Relaxed structures from a DFT study of a free-standing (201) film of 7 cation layers cut from antipolar orthorhombic (Pbca) ZrO2; indexed on a 10.1 × 5.3 × 5.1 Å cell, bare

They can include metastable forms, forms that only their symmetry keeps from distorting, and reference structures, such as a clean host or a free molecule. Many lattices were held, and may come from another functional. Learned potentials proposed many of the starting structures, and made any amorphous part.

A film (56 O and 28 Zr atoms), relaxed in r2SCAN+rVV10:
84
Lattice="5.2627 0 0 0 14.3113 0 0 0 26.2" pbc="T T F"
O 2.564 5.337 7.006
O 2.534 12.508 7.039
O 3.901 9.127 7.406
O 3.889 1.976 7.464
Zr 2.799 0.085 7.815
O 1.403 1.724 7.786
Zr 2.806 7.237 7.807
O 1.399 8.859 7.759
Zr 2.624 10.608 7.831
Zr 2.629 3.5 7.861
O 4.661 6.975 8.602
O 4.621 14.165 8.702
O 4.113 3.95 9.213
O 4.097 11.112 9.158
Zr 5.167 1.966 9.26
Zr 5.153 9.096 9.251
O 1.989 6.537 9.425
O 1.922 13.785 9.445
O 1.364 3.726 9.488
O 1.378 10.852 9.481
Zr 0.173 5.541 9.83
Zr 0.174 12.619 9.798
O 3.226 8.888 10.127
O 3.271 1.802 10.342
O 0.51 8.09 10.903
O 0.614 1.216 11.032
O 3.946 12.93 11.141
Zr 2.832 3.816 11.237
O 3.903 5.766 11.169
Zr 2.859 10.927 11.227
Zr 2.452 0.217 11.419
Zr 2.447 7.419 11.402
O 1.315 12.538 11.527
O 1.316 5.372 11.562
O 4.761 10.54 11.773
O 4.669 3.558 12.075
O 2.11 9.556 12.427
O 2.082 2.775 12.751
O 3.932 0.385 12.944
O 3.957 7.551 12.933
Zr 0.183 2.008 13.114
Zr 5.086 5.632 13.129
Zr 0.178 9.117 13.072
Zr 5.081 12.74 13.086
O 1.332 0.053 13.256
O 1.306 7.198 13.267
O 3.181 11.975 13.45
O 3.153 5.194 13.774
O 0.594 11.191 14.126
O 0.502 4.21 14.429
O 3.947 9.378 14.638
O 3.949 2.211 14.673
Zr 2.811 0.221 14.781
Zr 2.816 7.33 14.798
Zr 2.405 3.822 14.973
O 1.361 8.983 15.03
Zr 2.431 10.933 14.964
O 1.317 1.818 15.058
O 4.65 13.533 15.168
O 4.754 6.66 15.297
O 1.992 12.948 15.859
O 2.038 5.861 16.074
Zr 5.089 2.13 16.402
Zr 5.09 9.208 16.37
O 3.885 3.897 16.719
O 3.899 11.023 16.712
O 3.341 0.964 16.755
O 3.275 8.212 16.775
Zr 0.111 5.653 16.948
Zr 0.096 12.782 16.939
O 1.167 3.637 17.042
O 1.15 10.799 16.987
O 0.642 0.584 17.499
O 0.603 7.774 17.597
Zr 2.634 11.249 18.339
Zr 2.465 0.353 18.384
Zr 2.64 4.141 18.369
O 3.865 5.891 18.44
Zr 2.457 7.512 18.393
O 3.86 13.025 18.414
O 1.374 12.773 18.736
O 1.363 5.622 18.794
O 2.73 2.241 19.161
O 2.7 9.412 19.194

A film (56 O and 28 Zr atoms), relaxed in r2SCAN+rVV10:
84
Lattice="5.2627 0 0 0 14.3113 0 0 0 26.3" pbc="T T F"
O 2.942 12.716 6.978
O 3.807 2.057 7.581
O 3.722 9.203 7.602
O 1.236 9.029 7.666
Zr 2.83 0.152 7.843
Zr 2.385 10.924 7.842
O 0.553 11.761 7.819
O 1.315 1.785 7.907
O 1.706 5.48 8.015
Zr 2.442 3.488 8.085
O 4.277 6.401 8.146
Zr 2.572 7.531 8.245
O 4.549 14.284 8.917
Zr 5.091 9.303 9.133
Zr 5.077 1.954 9.428
O 3.993 3.874 9.38
O 3.828 11.08 9.411
Zr 0.131 5.549 9.511
O 1.917 13.774 9.467
Zr 0.166 12.541 9.624
O 1.264 3.584 9.748
O 1.027 7.493 9.841
O 1.4 10.633 9.792
O 3.484 8.187 9.969
O 3.247 1.803 10.601
O 0.629 1.234 11.2
O 3.901 5.735 11.163
O 3.959 12.858 11.243
Zr 2.811 3.841 11.346
Zr 2.812 10.962 11.328
Zr 2.438 0.102 11.449
O 1.335 5.462 11.471
O 1.246 12.517 11.544
Zr 2.478 7.279 11.555
O 4.632 10.025 11.632
O 1.972 9.285 12.164
O 4.631 3.599 12.309
O 3.899 0.355 13.033
O 1.982 3.02 12.98
O 4.001 7.518 12.999
Zr 5.093 5.607 13.115
Zr 5.074 12.788 13.094
Zr 0.175 1.96 13.171
Zr 0.162 9.121 13.216
O 1.352 0.028 13.334
O 1.261 7.182 13.338
O 3.238 11.765 13.423
O 3.187 5.321 13.962
O 0.653 11.147 13.988
O 3.948 2.223 14.741
O 0.484 4.509 14.713
O 3.912 9.396 14.722
Zr 2.806 0.246 14.866
Zr 2.816 7.369 14.933
Zr 2.373 3.862 15.05
O 1.275 1.852 15.106
O 1.369 9.022 15.108
Zr 2.42 10.945 15.058
O 4.593 13.455 15.217
O 4.766 6.95 15.551
O 1.954 12.933 15.858
O 2.069 5.993 16.286
Zr 5.072 2.153 16.48
Zr 5.063 9.139 16.488
O 3.336 0.958 16.823
O 3.876 3.913 16.788
O 3.892 11.018 16.805
O 3.173 8.346 16.906
Zr 0.114 5.664 17.006
O 1.126 10.802 17.043
Zr 0.067 12.768 17.022
O 1.193 3.632 17.097
O 0.638 0.582 17.538
O 0.548 7.815 17.816
Zr 2.608 11.218 18.416
Zr 2.448 0.35 18.458
Zr 2.636 4.151 18.454
O 3.851 5.894 18.516
Zr 2.433 7.509 18.492
O 3.835 13.029 18.483
O 1.355 12.771 18.787
O 1.33 5.591 18.878
O 2.725 2.231 19.23
O 2.662 9.424 19.322
